Relaxed structures: amorphous SiO2/HfO2 with an oxide layer of 75% Sr and 25% Be

Each slab has the added oxide between SiO2 below and HfO2 above. Learned potentials melted, quenched and relaxed it. DFT then relaxed only its middle, for up to 12 steps.

A slab (Be2Hf24O104Si24Sr6), relaxed in r2SCAN:
160
Lattice="10.5 0 0 0 10.5 0 0 0 29" pbc="T T F"
O 8.869 8.301 5.417
O 10.175 5.834 5.538
O 0.759 0.532 5.674
O 0.396 3.266 5.72
O 6.502 7.397 5.664
O 6.655 10.052 5.667
O 6.299 2.237 5.803
O 8.28 4 5.818
O 0.887 8.255 5.979
Si 10.03 7.358 6.104
Si 7.415 8.677 6.061
Si 9.808 4.388 6.212
O 5.803 4.938 6.216
Si 6.811 3.659 6.41
Si 0.844 1.93 6.525
Si 6.358 0.833 6.648
Si 0.954 9.727 6.66
Si 6.037 6.415 6.859
O 2.39 1.992 7.088
O 2.43 9.941 7.328
O 4.859 0.7 7.364
O 7.738 0.859 7.546
O 4.779 7.23 7.501
O 10.222 1.77 7.724
O 9.678 7.114 7.668
O 7.6 8.695 7.703
O 10.159 9.803 7.682
Si 3.263 0.778 7.798
O 9.866 4.404 7.827
O 6.827 3.411 8.006
O 7.197 6.24 8.018
Si 9.21 0.554 8.194
Si 8.287 7.394 8.436
O 2.878 5.903 8.568
O 4.265 3.652 8.825
Si 3.914 7.117 8.844
O 1.565 3.687 9.015
Si 5.787 3.232 9.197
Si 0.042 4.205 9.271
Si 2.93 4.449 9.3
O 3.061 0.717 9.396
O 3.417 8.568 9.367
O 5.754 1.683 9.64
O 8.984 0.322 9.768
O 0.121 5.646 10.004
O 8.781 7.538 9.968
O 4.727 6.574 10.214
O 9.834 3.19 10.306
Si 3.192 9.882 10.336
O 6.302 4.094 10.457
O 3.017 4.71 10.926
Si 9.768 6.621 10.969
Si 5.593 1.057 11.11
O 4.574 10.302 11.181
Si 8.539 0.176 11.328
O 6.968 0.411 11.523
Si 3.998 5.884 11.495
O 2.182 9.646 11.511
Si 10.208 2.684 11.83
O 8.653 5.929 11.87
Si 5.951 3.787 11.999
O 0.425 7.255 11.991
O 9.228 1.414 12.134
O 1.175 2.092 12.063
O 5.139 2.337 12.08
O 8.983 9.363 12.102
O 3.165 6.974 12.356
O 5.012 5.057 12.489
O 7.271 3.701 12.868
O 9.932 3.824 12.946
Be 8.663 4.798 12.929
Sr 0.531 10.281 13.047
Si 1.649 7.026 13.104
Sr 7.695 7.698 13.34
Sr 3.795 9.568 13.518
Sr 2.156 3.399 13.671
O 6.102 9.35 13.831
O 1.48 5.663 13.934
O 1.731 8.27 14.145
O 8.223 5.415 14.365
O 2.059 0.714 14.859
O 7.084 1.609 14.868
Hf 7.413 3.55 14.945
Hf 6.825 10.233 15.393
Sr 10.188 5.882 15.528
O 8.371 8.868 15.645
O 5.735 4.048 15.857
O 8.979 3.554 16.205
Si 1.869 1.269 16.346
O 1.844 2.912 16.342
O 5.241 9.637 16.418
Sr 2.334 8.816 16.94
O 0.584 0.581 17.195
O 3.108 0.714 17.282
O 10.479 7.747 17.28
O 7.75 0.266 17.413
O 3.637 5.431 17.612
Be 5.544 8.778 17.612
Hf 8.817 8.991 17.611
O 7.372 5.436 17.684
Hf 5.505 4.338 17.75
O 0.288 4.957 17.809
Hf 2.185 3.997 18.058
Hf 8.825 3.959 18.087
O 6.962 8.231 18.074
O 6.916 2.978 18.417
O 4.405 8.165 18.391
O 4.111 3.032 18.47
Hf 7.431 1.17 19.117
O 9.292 2.341 19.118
Hf 0.248 6.641 19.096
O 1.909 7.692 19.096
Hf 0.34 1.007 19.203
Hf 3.654 1.185 19.151
O 1.764 2.44 19.201
Hf 7.373 6.644 19.271
Hf 3.609 6.662 19.276
O 9.066 7.755 19.341
O 5.531 0.405 19.557
O 5.522 5.573 19.614
O 9.1 10.359 19.595
O 2.021 5.219 19.738
O 8.978 5.271 19.725
O 2.052 10.457 19.719
O 0.271 1.217 21.339
O 3.775 1.212 21.338
O 7.28 1.216 21.343
O 3.777 6.462 21.348
O 7.283 6.465 21.347
O 0.275 6.467 21.351
O 0.279 3.94 21.547
O 3.775 3.936 21.537
O 7.28 3.939 21.542
O 0.279 9.187 21.539
O 3.78 9.185 21.533
O 7.283 9.188 21.536
Hf 2.028 5.054 21.834
Hf 5.527 5.053 21.828
Hf 9.029 5.056 21.835
Hf 2.03 10.302 21.819
Hf 5.531 10.303 21.822
Hf 9.03 10.306 21.825
Hf 0.277 2.465 22.929
Hf 3.776 2.465 22.924
Hf 7.277 2.467 22.929
Hf 0.28 7.721 22.934
Hf 3.781 7.719 22.928
Hf 7.282 7.719 22.929
O 2.025 1.171 23.29
O 5.527 1.172 23.295
O 9.027 1.174 23.299
O 2.03 6.426 23.305
O 5.532 6.423 23.299
O 9.029 6.426 23.309
O 2.029 3.613 23.361
O 5.524 3.613 23.352
O 9.027 3.616 23.361
O 2.033 8.868 23.352
O 5.531 8.865 23.35
O 9.031 8.87 23.357

A slab (Be2Hf24O104Si24Sr6), relaxed in r2SCAN:
160
Lattice="10.5 0 0 0 10.5 0 0 0 29" pbc="T T F"
O 4.819 0.511 5.454
O 2.461 5.691 5.618
O 5.513 8.206 5.606
O 1.726 8.403 5.721
O 7.354 10.024 5.722
O 10.147 10.12 5.694
O 2.208 0.648 5.782
O 3.628 3.132 5.808
O 5.112 5.533 5.795
O 7.657 6.452 5.759
O 10.402 6.494 5.988
Si 5.764 9.775 6.049
Si 3.611 1.467 6.131
Si 3.704 4.766 6.22
Si 6.106 6.777 6.198
Si 1.202 9.896 6.201
Si 1.471 6.856 6.255
Si 8.765 9.824 6.539
Si 8.962 6.721 6.73
O 8.879 8.307 7.135
O 8.666 0.412 7.728
O 3.866 1.414 7.731
O 5.441 9.821 7.656
O 3.632 4.993 7.841
O 6.324 6.992 7.803
O 1.096 9.805 7.805
O 8.414 3.063 7.876
O 1.766 6.825 7.864
O 8.94 5.704 8.009
Si 5.03 0.634 8.548
Si 7.987 1.631 8.525
O 6.371 1.542 8.598
Si 3.048 6.274 8.686
Si 8.961 4.293 8.806
O 4.09 7.516 8.884
O 0.04 3.918 9.167
Si 5.591 6.981 9.217
Si 1.052 10.25 9.34
O 1.06 1.417 9.403
O 5.644 5.426 9.773
O 2.482 9.617 9.811
O 4.641 0.502 10.082
O 8.522 1.637 10.052
Si 0.836 2.836 10.133
O 8.08 4.512 10.184
O 2.632 5.919 10.217
O 10.385 9.59 10.163
O 6.145 7.93 10.409
O 2.205 3.466 10.745
Si 6.533 4.49 10.753
Si 3.422 10.329 10.887
O 6.015 2.987 11.095
O 10.409 2.723 11.475
Si 2.469 4.925 11.485
Si 9.1 1.752 11.566
Be 9.963 9.592 11.603
Si 5.427 8.21 11.844
O 4.2 9.245 11.833
O 2.51 0.618 11.893
O 9.4 0.363 12.223
O 6.557 5.223 12.23
O 3.903 4.617 12.301
O 6.664 0.659 12.497
Si 6.526 2.298 12.539
O 8.122 2.707 12.498
O 4.644 6.961 12.47
O 1.398 5.275 12.615
O 10.252 8.48 12.646
Sr 9.366 5.024 12.778
O 6.58 8.618 12.884
Si 5.103 5.499 13.017
Sr 3.179 2.361 13.275
Sr 2.103 9.198 13.483
Si 7.018 10.011 13.608
O 5.631 2.778 13.749
Si 9.547 8.371 14.113
O 8.412 9.576 14.329
O 8.847 6.944 14.351
O 5.26 5.561 14.59
O 2.59 0.544 14.704
O 9.711 3.783 14.745
O 6.048 10.334 14.855
O 0.283 8.647 15.155
Sr 1.353 5.044 15.412
O 2.795 3.159 15.603
Sr 6.861 7.04 15.783
Sr 5.245 3.643 16.166
Hf 2.284 1.4 16.387
Hf 9.061 3.396 16.497
Be 0.584 9.099 16.582
Hf 6.039 0.101 16.764
O 0.188 1.89 16.866
O 7.479 4.73 16.949
O 7.303 1.765 17.035
O 10.172 4.928 17.057
O 4.989 8.929 17.091
O 1.91 9.732 17.07
O 4.471 1.363 17.231
O 7.415 9.134 17.676
O 2.048 5.463 17.885
O 10.336 8.681 17.862
O 5.194 5.503 18.016
O 2.217 1.804 18.425
O 9.081 3.074 18.691
Hf 0.253 1.786 18.901
Hf 0.181 5.434 18.861
Hf 7.058 5.352 18.858
O 8.816 6.538 18.915
Hf 1.925 8.918 18.944
Hf 5.111 8.748 19.023
Hf 8.771 8.746 18.996
Hf 7.596 1.794 19.074
Hf 3.521 5.439 19.136
O 9 0.372 19.212
O 3.564 7.528 19.167
Hf 3.939 1.623 19.305
O 6.037 0.342 19.413
O 3.6 10.088 19.358
O 6.572 3.526 19.603
O 3.946 3.56 19.554
O 0.958 7.156 19.648
O 6.346 7.207 19.635
O 0.947 0.001 19.689
O 0.812 3.663 19.654
O 2.408 1.846 21.22
O 7.66 1.846 21.238
O 2.403 5.345 21.219
O 7.655 5.35 21.237
O 2.409 8.859 21.221
O 7.664 8.856 21.238
O 5.134 1.848 21.43
O 10.378 1.846 21.424
O 10.375 5.345 21.421
O 5.13 5.35 21.424
O 10.381 8.848 21.426
O 5.135 8.851 21.429
Hf 0.995 0.098 21.706
Hf 6.25 0.099 21.723
Hf 0.991 3.596 21.703
Hf 6.245 3.599 21.72
Hf 0.99 7.097 21.702
Hf 6.245 7.099 21.721
Hf 3.655 1.847 22.811
Hf 8.912 1.844 22.82
Hf 3.654 5.347 22.808
Hf 8.909 5.344 22.82
Hf 8.914 8.846 22.821
Hf 3.657 8.851 22.809
O 2.364 0.103 23.181
O 4.804 0.098 23.243
O 7.618 0.098 23.199
O 10.061 0.095 23.241
O 2.361 3.599 23.177
O 4.8 3.601 23.238
O 7.614 3.597 23.194
O 10.057 3.595 23.238
O 2.361 7.1 23.171
O 4.8 7.098 23.239
O 7.615 7.099 23.194
O 10.057 7.092 23.236

A slab (Be2Hf24O104Si24Sr6), relaxed in r2SCAN:
160
Lattice="10.5 0 0 0 10.5 0 0 0 29" pbc="T T F"
O 3.032 5.545 5.385
O 1.016 7.548 5.42
O 3.666 2.724 5.462
O 10.329 9.98 5.611
O 8.821 7.913 5.686
O 4.324 0.111 5.847
O 6.169 8.656 5.81
O 1.853 0.997 5.993
O 3.54 8.05 6.048
O 9.912 2.078 6.107
O 6.963 6.157 6.05
Si 2.386 6.914 6.067
Si 10.304 8.427 6.089
Si 3.625 4.202 6.152
Si 3.38 1.358 6.314
Si 0.332 0.782 6.429
Si 7.364 7.682 6.354
Si 4.714 9.126 6.391
O 7.902 3.769 6.539
O 5.187 4.408 6.519
O 10.488 4.592 6.83
Si 6.7 4.818 6.896
Si 9.413 3.357 6.974
O 2.556 3.998 7.375
O 1.871 6.428 7.551
O 10.494 8.426 7.719
Si 1.29 4.928 7.787
O 3.558 1.579 7.921
O 0.295 0.471 8.032
O 7.48 7.823 7.953
O 4.841 9.188 7.993
O 9.469 2.91 8.535
O 6.757 5.049 8.508
Si 10.331 9.633 8.808
O 4.723 3.605 9.135
O 0.635 5.222 9.233
Si 4.279 2.017 9.29
O 8.784 9.688 9.265
Si 7.913 8.325 9.389
O 5.414 0.832 9.505
Si 5.234 9.697 9.489
Si 5.875 4.554 9.76
O 8.86 7.076 9.902
Si 9.727 3.07 10.139
O 6.521 8.85 10.075
O 0.666 9.203 10.133
Si 10.014 5.945 10.205
O 3.277 1.93 10.544
O 0.757 2.69 10.49
O 5.324 5.9 10.499
O 4 9.328 10.482
O 9.309 4.576 10.67
O 6.66 3.631 10.79
O 8.766 2.127 11.038
O 0.437 6.7 11.304
Si 2.028 2.445 11.468
Si 0.535 8.372 11.543
Si 7.478 2.703 11.853
Si 5.589 6.405 12.032
Si 3.609 8.857 11.963
O 2.093 8.297 12.105
O 2.517 3.695 12.328
O 4.512 7.575 12.401
O 1.702 1.179 12.459
O 7.109 6.767 12.468
O 6.578 1.693 12.622
O 9.946 8.768 12.588
O 7.985 3.919 12.931
O 5.459 5.124 13.024
O 3.704 10.046 13.062
Sr 2.058 5.825 13.217
Be 7.029 5.375 13.316
Sr 4.708 2.866 13.439
Si 2.446 0.416 13.688
Sr 8.434 8.006 14.228
Si 8.569 4.075 14.474
O 1.372 10.009 14.454
O 10.164 4.32 14.569
O 3.099 1.487 14.701
O 7.702 5.459 14.761
O 3.78 6.182 15.06
O 0.586 6.827 15.162
O 8.146 2.907 15.471
Hf 1.18 8.6 15.825
O 6.426 8.701 15.836
O 4.454 3.611 15.871
Sr 10.044 1.533 16.1
Be 4.185 5.084 16.059
Hf 4.782 7.582 16.096
O 3.23 8.751 16.214
O 9.88 9.317 16.236
Hf 0.212 5.192 16.403
Hf 3.009 2.316 16.594
O 1.357 3.405 16.578
Sr 6.857 4.17 17.126
O 2.019 0.658 17.279
O 4.892 5.863 17.29
O 9.035 5.645 17.397
O 8.277 0.347 17.616
O 4.897 0.41 17.585
O 1.553 5.969 17.589
Hf 6.607 9.655 17.683
O 1.239 8.702 17.94
O 5.104 8.293 18.099
Hf 3.155 9.673 18.176
O 9.547 2.735 18.316
Hf 9.75 9.337 18.313
O 7.962 8.256 18.372
O 3.615 2.758 18.485
O 6.638 2.676 18.993
Hf 8.615 6.445 19.237
Hf 4.97 1.578 19.312
Hf 8.344 1.596 19.268
Sr 1.256 3.081 19.332
Hf 4.708 6.582 19.283
Hf 1.432 6.897 19.316
O 3.136 7.975 19.451
O 6.665 5.783 19.615
O 10.105 7.816 19.573
O 6.606 0.113 19.688
O 9.961 0.229 19.712
O 3.373 0.257 19.806
O 10.293 5.332 19.817
O 3.128 5.449 19.786
O 1.422 1.45 21.417
O 8.432 1.446 21.421
O 4.93 1.452 21.412
O 1.419 6.697 21.417
O 4.928 6.697 21.413
O 8.424 6.696 21.417
O 1.423 4.173 21.605
O 4.926 4.176 21.606
O 8.423 4.168 21.606
O 1.427 9.425 21.608
O 4.931 9.427 21.596
O 8.433 9.422 21.608
Hf 3.18 0.044 21.895
Hf 6.683 0.045 21.895
Hf 10.18 0.045 21.906
Hf 3.174 5.293 21.898
Hf 6.677 5.293 21.9
Hf 10.172 5.292 21.898
Hf 1.425 2.708 22.997
Hf 4.927 2.71 22.995
Hf 8.425 2.708 23.001
Hf 1.424 7.959 22.997
Hf 4.927 7.962 22.99
Hf 8.426 7.957 22.998
O 3.181 1.42 23.362
O 6.678 1.421 23.364
O 10.18 1.419 23.378
O 3.174 3.861 23.425
O 6.675 3.862 23.43
O 10.174 3.86 23.426
O 3.175 6.672 23.363
O 6.677 6.671 23.369
O 10.174 6.668 23.369
O 3.18 9.111 23.42
O 6.675 9.112 23.42
O 10.177 9.11 23.433

A slab (Be2Hf24O104Si24Sr6), relaxed in r2SCAN:
160
Lattice="10.5 0 0 0 10.5 0 0 0 29" pbc="T T F"
O 9.397 2.346 5.339
O 8.346 4.826 5.346
O 0.727 4.237 5.373
Si 9.644 3.925 5.741
O 1.41 1.772 5.809
O 10.32 10.194 5.83
O 3.377 3.662 6.017
O 6.551 6.678 5.953
Si 10.37 1.303 6.125
Si 1.814 3.294 6.219
O 2.364 9.515 6.334
Si 7.235 5.285 6.463
O 6.019 4.172 6.608
O 4.699 8.564 6.558
Si 0.819 9.331 6.785
O 4.219 6.012 6.878
Si 5.361 7.169 6.945
Si 4.443 4.417 7
O 0.429 7.787 7.113
O 9.6 4.135 7.328
Si 3.451 9.07 7.462
O 9.992 1.498 7.707
O 1.483 3.366 7.817
O 7.773 5.666 7.972
O 2.749 7.837 8.3
O 0.869 9.965 8.285
Si 0.24 4.218 8.447
O 4.112 3.984 8.525
Si 1.226 7.245 8.462
O 5.928 7.349 8.473
O 4.053 10.207 8.465
O 0.948 5.666 8.558
Si 10.428 0.563 8.96
Si 7.298 6.697 9.088
O 6.494 10.042 9.309
O 8.221 7.986 9.397
O 9.105 10.447 9.63
O 10.211 3.69 9.843
Si 4.957 9.907 9.808
O 0.657 7.778 9.899
Si 7.863 9.475 9.958
O 0.807 1.367 10.088
Si 3.732 4.29 10.081
O 7.202 5.707 10.357
O 2.232 3.782 10.481
O 4.007 5.86 10.544
O 4.746 8.456 10.569
Si 0.85 2.893 10.71
O 4.581 0.572 10.854
O 4.704 3.434 11.044
Si 4.659 7.078 11.43
Si 0.753 7.931 11.509
O 7.567 9.393 11.539
O 1.996 9.066 11.742
Si 7.244 5.638 11.983
O 0.374 2.929 12.212
O 10.041 8.831 12.162
O 6.027 6.713 12.273
Si 4.162 0.951 12.364
O 0.979 6.616 12.372
O 6.656 4.152 12.508
O 2.871 1.816 12.64
Si 5.181 3.467 12.581
O 8.608 5.747 12.734
O 3.75 7.385 12.743
Si 8.663 9.612 12.736
O 9.018 0.657 12.887
Si 2.981 8.774 12.997
O 5.392 1.887 13.056
Sr 0.891 0.6 13.18
O 4.03 10.023 13.178
Sr 8.688 2.966 13.363
Sr 1.697 4.471 13.499
O 4.261 4.278 13.631
O 8.265 8.835 14.061
O 2.083 8.603 14.318
Sr 9.916 7.077 14.383
O 0.06 2.882 14.882
Sr 6.448 7.729 15.033
Be 4.503 4.81 15.079
O 4.471 6.271 15.539
O 0.811 0.459 15.683
O 8.15 6.021 15.698
Sr 4.614 1.526 15.806
O 1.416 6.08 15.798
O 8.666 1.237 15.948
Si 10.233 1.678 15.884
Hf 2.949 7.627 15.867
O 4.465 9.035 15.908
O 4.641 3.922 16.291
Be 5.153 9.341 17.207
O 6.705 9.438 17.225
O 2.18 8.807 17.288
O 2.925 1.385 17.538
O 6.35 1.605 17.528
O 0.048 1.979 17.473
Hf 8.209 5.881 17.595
O 6.352 6.926 17.553
O 9.953 7.144 17.611
Hf 8.004 0.373 17.716
Hf 4.926 5.433 17.691
Hf 1.306 0.128 17.764
Hf 0.992 5.744 17.791
O 3.067 6.466 17.774
O 9.873 9.94 17.8
O 9.718 4.581 18.097
O 6.831 4.469 18.162
O 4.625 9.155 18.655
O 1.564 4.01 18.767
O 4.495 3.972 19.008
Hf 3.038 2.58 19.132
Hf 6.284 2.77 19.095
Hf 10.231 2.956 19.14
Hf 2.939 8.059 19.158
Hf 6.458 8.199 19.164
Hf 9.894 8.438 19.196
O 8.303 1.902 19.35
O 8.053 9.495 19.419
O 1.286 9.37 19.473
O 1.22 1.538 19.626
O 1.177 6.791 19.571
O 8.182 6.908 19.557
O 4.727 1.541 19.703
O 4.778 6.809 19.661
O 2.973 2.738 21.258
O 6.473 2.74 21.259
O 9.967 2.742 21.26
O 2.972 7.99 21.27
O 6.474 7.992 21.271
O 9.966 7.993 21.272
O 2.974 0.211 21.456
O 6.475 0.212 21.459
O 9.974 0.214 21.459
O 2.975 5.465 21.462
O 6.476 5.465 21.463
O 9.975 5.467 21.466
Hf 1.224 1.327 21.741
Hf 4.726 1.326 21.741
Hf 8.224 1.33 21.744
Hf 1.225 6.579 21.755
Hf 4.727 6.578 21.755
Hf 8.224 6.583 21.759
Hf 2.975 3.989 22.844
Hf 6.476 3.989 22.846
Hf 9.975 3.991 22.847
Hf 2.975 9.245 22.85
Hf 6.475 9.244 22.853
Hf 9.973 9.246 22.854
O 1.224 2.697 23.212
O 4.724 2.696 23.213
O 8.223 2.697 23.219
O 4.724 7.949 23.227
O 1.222 7.95 23.225
O 8.222 7.95 23.233
O 1.228 5.137 23.278
O 4.725 5.136 23.277
O 8.226 5.138 23.279
O 1.226 10.392 23.272
O 4.723 10.392 23.273
O 8.225 10.393 23.275

A slab (Be2Hf24O104Si24Sr6), relaxed in r2SCAN:
160
Lattice="10.5 0 0 0 10.5 0 0 0 29" pbc="T T F"
O 9.19 0.723 5.375
O 6.332 1.3 5.354
O 3.861 0.31 5.518
O 1.359 10.039 5.601
O 3.289 8.157 5.781
O 3.444 5.372 5.934
Si 7.74 1.018 6.129
Si 10.483 0.13 6.246
Si 4.929 1.329 6.208
Si 2.856 9.693 6.164
O 4.402 2.863 6.288
Si 3.821 6.833 6.56
O 5.456 6.79 6.577
O 7.414 4.981 6.847
O 1.947 3.514 6.933
Si 3.469 4.04 6.883
O 8.003 7.577 6.943
O 7.447 10.14 6.91
O 0.426 1.409 7.116
O 7.867 2.301 7.115
O 9.841 3.925 7.081
O 9.927 9.384 7.119
Si 6.879 6.454 7.272
Si 0.567 2.962 7.508
Si 8.284 3.799 7.543
Si 8.409 9.022 7.548
O 5.157 0.792 7.742
O 3.045 9.826 7.794
O 3.082 6.84 8.039
O 3.98 4.497 8.389
O 5.314 8.679 8.562
Si 4.472 10.071 8.567
O 6.716 6.516 8.891
O 0.556 2.949 9.126
O 8.104 3.951 9.135
O 8.279 9.181 9.14
Si 3.403 5.822 9.219
Si 5.728 7.515 9.666
O 4.591 0.19 10.04
O 6.373 2.271 9.999
O 2.155 5.485 10.198
O 4.472 6.599 10.178
Si 0.683 2.025 10.474
Si 7.252 3.566 10.457
O 1.886 0.945 10.721
Si 7.759 9.256 10.679
Si 5.741 1.033 10.807
O 9.762 1.323 10.925
O 6.553 8.159 10.88
O 6.206 4.612 11.093
O 0.961 7.802 11.112
O 7.024 0.111 11.179
Si 1.281 6.218 11.441
O 10.255 5.612 11.503
O 9.035 9 11.601
O 8.34 3.341 11.652
O 0.641 3.059 11.763
Si 2.241 0.014 12.077
O 4.954 1.695 12.057
O 3.324 9.398 12.058
Si 9.605 2.459 12.157
Sr 3.701 4.228 12.176
Si 10.475 8.566 12.17
Be 6.614 5.345 12.377
O 7.788 6.272 12.611
O 0.773 9.906 12.671
O 2.148 5.968 12.764
Si 9.348 5.983 12.815
O 2.696 1.123 13.279
O 10.092 7.437 13.317
Si 4.325 1.357 13.545
O 5.617 5.114 13.577
O 9.519 2.115 13.71
O 9.488 4.966 14.042
O 4.446 2.868 14.192
O 7.175 3.036 14.238
Sr 4.078 8.534 14.24
O 5.101 0.25 14.331
Be 8.811 3.431 14.538
Si 5.796 3.775 14.541
Sr 0.654 0.379 15.125
Sr 1.099 6.177 15.243
Sr 7.315 0.539 15.363
Sr 7.31 6.343 15.364
O 2.127 8.767 15.595
O 9.201 9.556 15.645
O 5.877 8.184 15.796
O 9.041 3.549 16.045
O 5.761 4.28 16.057
O 2.157 4.321 16.157
O 0.599 10.183 17.442
O 7.912 7.262 17.483
O 0.459 7.506 17.494
Hf 9.277 8.966 17.496
O 4.062 9.905 17.486
O 7.385 1.956 17.57
O 3.983 2.095 17.552
O 3.799 7.35 17.577
Hf 2.255 8.854 17.586
O 7.324 9.822 17.579
Hf 5.624 8.624 17.697
O 0.513 2.468 17.791
Hf 5.707 3.246 17.849
Hf 2.403 3.488 17.836
Hf 9.048 3.346 17.932
O 4.313 4.492 18.508
O 7.205 4.464 18.466
O 9.567 5.114 18.767
O 1.969 5.112 18.991
Hf 0.541 0.917 19.148
Hf 7.416 0.669 19.202
Hf 3.98 0.753 19.164
Hf 3.782 6.238 19.195
Hf 7.724 6.244 19.16
Hf 0.486 6.44 19.215
O 9.268 10.233 19.153
O 2.246 10.207 19.274
O 5.785 7.159 19.389
O 5.677 10.076 19.445
O 5.735 2.17 19.64
O 2.301 2.204 19.674
O 9.163 2.184 19.665
O 9.261 7.528 19.716
O 2.211 7.579 19.652
O 0.492 1.05 21.309
O 3.989 1.051 21.311
O 7.491 1.05 21.311
O 0.493 6.301 21.314
O 3.99 6.3 21.315
O 7.488 6.302 21.314
O 0.49 3.572 21.502
O 3.99 3.572 21.507
O 7.491 3.572 21.505
O 0.49 8.822 21.505
O 3.993 8.825 21.504
O 7.489 8.822 21.508
Hf 2.24 2.454 21.795
Hf 5.74 2.455 21.795
Hf 9.24 2.454 21.795
Hf 2.241 7.705 21.798
Hf 5.739 7.703 21.801
Hf 9.24 7.704 21.799
Hf 0.491 5.038 22.893
Hf 3.99 5.038 22.896
Hf 7.49 5.038 22.894
Hf 0.491 10.289 22.891
Hf 3.992 10.289 22.892
Hf 7.491 10.288 22.894
O 2.239 1.078 23.268
O 5.741 1.072 23.262
O 9.24 1.074 23.264
O 2.238 3.887 23.322
O 5.741 3.883 23.324
O 9.241 3.885 23.322
O 2.24 6.329 23.27
O 5.737 6.324 23.27
O 9.241 6.325 23.268
O 2.242 9.138 23.321
O 5.739 9.132 23.329
O 9.241 9.135 23.326

A slab (Be2Hf24O104Si24Sr6), relaxed in r2SCAN:
160
Lattice="10.5 0 0 0 10.5 0 0 0 29" pbc="T T F"
O 3.067 4.83 5.36
O 4.667 7.1 5.428
O 5.625 4.54 5.479
O 2.52 8.545 5.555
O 5.421 1.825 5.74
O 1.335 2.779 5.769
O 0.708 10.421 5.812
Si 4.436 5.567 5.874
O 0.04 7.7 5.889
O 4.965 9.688 5.872
O 9.241 5.176 6
O 7.597 3.036 6.239
Si 4.02 8.399 6.164
O 3.071 0.876 6.261
Si 5.995 3.208 6.344
Si 1.106 8.886 6.272
Si 1.522 1.25 6.375
Si 2.011 4.146 6.402
Si 4.64 0.647 6.506
Si 10.241 6.297 6.667
O 1.077 5.396 6.856
Si 8.636 4.002 6.969
O 4.352 5.691 7.494
O 9.753 3.099 7.71
O 2.792 3.655 7.755
O 3.855 8.33 7.794
O 1.115 1.322 7.92
O 5.402 3.393 7.869
O 1.316 8.785 7.899
O 5.012 0.699 8.09
O 7.817 4.798 8.126
O 9.558 6.74 8.087
Si 4.153 4.334 8.353
Si 10.461 2.067 8.728
Si 2.661 8.774 8.816
Si 8.626 5.834 9.055
Si 4.802 0.007 9.55
O 9.232 1.324 9.575
O 5.805 9.192 9.608
O 3.186 10.105 9.552
O 7.484 6.882 9.707
O 4.292 4.218 9.915
O 2.595 7.579 9.916
O 0.655 2.568 10.159
O 9.383 5.067 10.229
Sr 6.433 3.028 10.374
Si 6.38 7.902 10.439
O 5.041 1.133 10.624
O 5.083 7.014 10.852
Si 9.921 1.834 11.004
Si 3.485 7.109 11.232
Sr 3.382 2.744 11.733
O 9.014 2.988 11.715
O 2.847 5.657 11.7
O 7.137 8.606 11.712
Si 9.474 4.59 11.775
O 10.392 0.662 11.938
O 0.461 4.644 12.302
O 3.245 8.127 12.434
O 5.739 2.967 12.621
O 8.438 5.412 12.671
Si 1.837 5.33 12.957
O 6.682 0.493 13.093
Si 7.279 9.498 13.052
Be 1.907 7.993 13.158
O 1.081 9.239 13.35
Si 10.389 10.281 13.337
O 8.88 9.598 13.434
Si 5.674 1.721 13.647
O 1.442 6.655 13.74
O 4.111 1.313 13.794
O 2.399 4.075 13.77
O 6.166 5.876 13.96
Si 7.732 5.362 14.151
O 6.571 8.696 14.277
O 0.129 0.708 14.6
O 8.113 4.009 14.867
Si 6.464 7.211 14.927
O 8.056 6.699 15.115
Sr 2.676 0.058 15.224
O 6.129 2.199 15.165
Sr 0.101 3.064 15.254
Sr 3.992 3.691 15.482
Be 7.517 2.754 15.63
O 2.114 2.161 16.126
O 5.392 7.232 16.074
Sr 8.861 10.013 16.091
O 8.664 1.902 16.182
O 7.539 8.585 17.658
O 3.696 0.633 17.849
O 0.097 3.178 17.813
O 7.003 3.22 17.816
O 0.098 8.435 17.766
O 3.433 8.4 17.787
O 0.07 0.644 17.87
O 3.818 3.169 17.871
O 0.122 5.928 17.917
O 3.534 5.879 17.876
O 7.101 0.68 17.986
O 7.103 6.052 18.018
Hf 1.886 1.985 18.091
Hf 5.229 7.133 18.076
Hf 8.852 2.008 18.207
Hf 1.813 7.209 18.308
Hf 8.895 7.193 18.305
Hf 5.418 1.933 18.37
Hf 0.12 4.529 19.4
Hf 3.649 4.523 19.436
Hf 7.09 4.576 19.413
O 5.415 8.655 19.394
Hf 7.185 9.742 19.387
Hf 0.127 9.815 19.417
Hf 3.598 9.784 19.363
O 1.895 3.428 19.561
O 8.836 3.449 19.635
O 1.826 8.623 19.717
O 1.89 0.646 19.798
O 5.402 3.361 19.806
O 5.296 5.91 19.829
O 8.926 8.595 19.766
O 5.339 0.621 19.907
O 8.889 0.653 19.852
O 1.867 5.927 19.886
O 8.887 5.913 19.894
O 0.12 4.754 21.546
O 3.617 4.752 21.547
O 7.117 4.753 21.545
O 0.119 10.004 21.544
O 3.617 10.002 21.545
O 7.119 10.003 21.542
O 0.12 2.031 21.738
O 3.619 2.03 21.739
O 7.118 2.03 21.738
O 0.12 7.28 21.739
O 3.619 7.279 21.742
O 7.12 7.279 21.738
Hf 1.868 0.917 22.029
Hf 5.368 0.917 22.028
Hf 8.869 0.918 22.027
Hf 1.868 6.166 22.031
Hf 5.369 6.166 22.03
Hf 8.87 6.167 22.029
Hf 0.12 3.502 23.128
Hf 3.619 3.502 23.13
Hf 7.119 3.502 23.129
Hf 0.119 8.754 23.129
Hf 3.62 8.752 23.129
Hf 7.12 8.753 23.126
O 1.866 4.797 23.505
O 5.368 4.798 23.505
O 8.869 4.796 23.502
O 1.867 10.047 23.503
O 5.37 10.048 23.502
O 8.867 10.047 23.5
O 1.87 2.355 23.553
O 5.369 2.357 23.553
O 8.868 2.355 23.552
O 1.869 7.606 23.555
O 5.37 7.608 23.552
O 8.869 7.606 23.554
